Relaxed structures: P63/mmc Hf(0001) on R-3c Al2O3(0001)

9 cells of Hf(0001) on 4 of Al2O3(0001), with [2-1-10] along [1-210]; the film is strained by −0.5% and −0.5% in the plane and +0.2% along its normal. The learned potential PET-MAD placed the film on the substrate, for up to three pairs of terminations. DFT then relaxed up to 6 Å on each side of the interface, with the rest of the substrate held and the rest of the film rigid, and the same atoms of each slab alone.

The strained slab of P63/mmc Hf(0001) alone (Hf45), relaxed in r2SCAN+rVV10:
45
Lattice="9.4981 0 0 -4.7491 8.2256 0 0 0 23.04" pbc="T T F"
Hf 1.346 0.198 6.578
Hf 4.511 0.198 6.579
Hf 7.677 0.198 6.578
Hf -0.238 2.94 6.578
Hf 2.928 2.939 6.578
Hf 6.096 2.94 6.579
Hf -1.82 5.682 6.578
Hf 1.346 5.682 6.579
Hf 4.512 5.682 6.579
Hf -0.225 1.104 8.948
Hf 2.942 1.105 8.949
Hf 6.108 1.104 8.948
Hf -1.807 3.847 8.949
Hf 1.359 3.846 8.948
Hf 4.525 3.846 8.948
Hf -3.39 6.588 8.949
Hf -0.224 6.588 8.949
Hf 2.942 6.588 8.949
Hf 1.374 0.182 11.519
Hf 4.54 0.182 11.519
Hf 7.706 0.182 11.519
Hf -0.209 2.924 11.519
Hf 2.957 2.924 11.519
Hf 6.123 2.924 11.519
Hf -1.792 5.665 11.519
Hf 1.374 5.665 11.519
Hf 4.54 5.665 11.519
Hf -0.21 1.094 14.084
Hf 2.957 1.094 14.084
Hf 6.123 1.094 14.084
Hf -1.792 3.836 14.084
Hf 1.373 3.836 14.084
Hf 4.54 3.836 14.084
Hf -3.376 6.578 14.084
Hf -0.209 6.578 14.084
Hf 2.957 6.578 14.084
Hf 1.371 0.181 16.513
Hf 4.537 0.181 16.513
Hf 7.703 0.181 16.513
Hf -0.212 2.923 16.513
Hf 2.954 2.923 16.513
Hf 6.12 2.923 16.513
Hf -1.796 5.665 16.513
Hf 1.371 5.665 16.513
Hf 4.537 5.665 16.513
